Relaxed structures: La2GaAl2Sn

The Ga and Sn atoms of La2GaAl2Sn were arranged in different patterns on the sites that they share. All patterns used one cell of 24 atoms with 8 of these sites, and the atoms and the lattice relaxed.

La2GaAl2Sn (P-6m2), P-6m2 order with 25% unlike pairs, relaxed in r2SCAN (VASP):
{"group": "P-6m2", "cell": {"a": 4.462, "c": 8.954}, "sites": [["Al", "1c", "1/3", "2/3", 0], ["Al", "1d", "1/3", "2/3", 0.5], ["Ga", "1e", "2/3", "1/3", 0], ["La", "2g", 0, 0, 0.2424], ["Sn", "1f", "2/3", "1/3", 0.5]]}

La2GaAl2Sn (P-6m2), P-6m2 order with 25% unlike pairs, relaxed in PBEsol (VASP):
{"group": "P-6m2", "cell": {"a": 4.448, "c": 8.678}, "sites": [["Al", "1e", "2/3", "1/3", 0], ["Al", "1f", "2/3", "1/3", 0.5], ["Ga", "1c", "1/3", "2/3", 0], ["La", "2g", 0, 0, 0.2436], ["Sn", "1d", "1/3", "2/3", 0.5]]}

La2GaAl2Sn (Imm2), relaxed in r2SCAN (VASP):
{"group": "Imm2", "cell": {"a": 4.442, "b": 9.015, "c": 7.707}, "sites": [["Al", "2a", 0, 0, 0.6496], ["Al", "2b", 0, 0.5, 0.6827], ["Ga", "2a", 0, 0, 0.329], ["La", "4d", 0, 0.2492, 0.0011], ["Sn", "2b", 0, 0.5, 0.3365]]}

La2GaAl2Sn (Imm2), relaxed in PBEsol (VASP):
{"group": "Imm2", "cell": {"a": 4.43, "b": 8.732, "c": 7.682}, "sites": [["Al", "2a", 0, 0, 0.3498], ["Al", "2b", 0, 0.5, 0.3178], ["Ga", "2a", 0, 0, 0.671], ["La", "4d", 0, 0.249, 0.999], ["Sn", "2b", 0, 0.5, 0.6635]]}

La2GaAl2Sn (P-6m2), P-6m2 order with 62% unlike pairs, relaxed in r2SCAN (VASP):
{"group": "P-6m2", "cell": {"a": 8.9, "c": 9.0}, "sites": [["Al", "1a", 0, 0, 0], ["Al", "1b", 0, 0, 0.5], ["Al", "3j", 0.5078, 0.0155, 0], ["Al", "3k", 0.0171, 0.5085, 0.5], ["Ga", "1d", "1/3", "2/3", 0.5], ["Ga", "3j", 0.3304, 0.1652, 0], ["La", "2i", "2/3", "1/3", 0.2475], ["La", "6n", 0.166, 0.332, 0.246], ["Sn", "1c", "1/3", "2/3", 0], ["Sn", "3k", 0.3375, 0.1688, 0.5]]}

La2GaAl2Sn (P-6m2), P-6m2 order with 62% unlike pairs, relaxed in PBEsol (VASP):
{"group": "P-6m2", "cell": {"a": 8.874, "c": 8.718}, "sites": [["Al", "1a", 0, 0, 0], ["Al", "1b", 0, 0, 0.5], ["Al", "3j", 0.5075, 0.015, 0], ["Al", "3k", 0.0165, 0.5083, 0.5], ["Ga", "1d", "1/3", "2/3", 0.5], ["Ga", "3j", 0.3303, 0.1652, 0], ["La", "2i", "2/3", "1/3", 0.2482], ["La", "6n", 0.1661, 0.3321, 0.2462], ["Sn", "1c", "1/3", "2/3", 0], ["Sn", "3k", 0.3375, 0.1687, 0.5]]}

La2GaAl2Sn (Ama2), relaxed in PBEsol (VASP):
{"group": "Ama2", "cell": {"a": 8.732, "b": 8.869, "c": 15.348}, "sites": [["Al", "4b", 0.25, 0.0134, 0.8373], ["Al", "4b", 0.25, 0.2398, 0.0795], ["Al", "4b", 0.25, 0.2621, 0.5875], ["Al", "4b", 0.25, 0.4893, 0.8297], ["Ga", "4b", 0.25, 0.0037, 0.1677], ["Ga", "4b", 0.25, 0.2542, 0.9177], ["La", "4a", 0, 0, 0.0012], ["La", "4a", 0, 0, 0.4986], ["La", "8c", 0.001, 0.246, 0.2495], ["Sn", "4b", 0.25, 0.2486, 0.4158], ["Sn", "4b", 0.25, 0.4983, 0.1659]]}
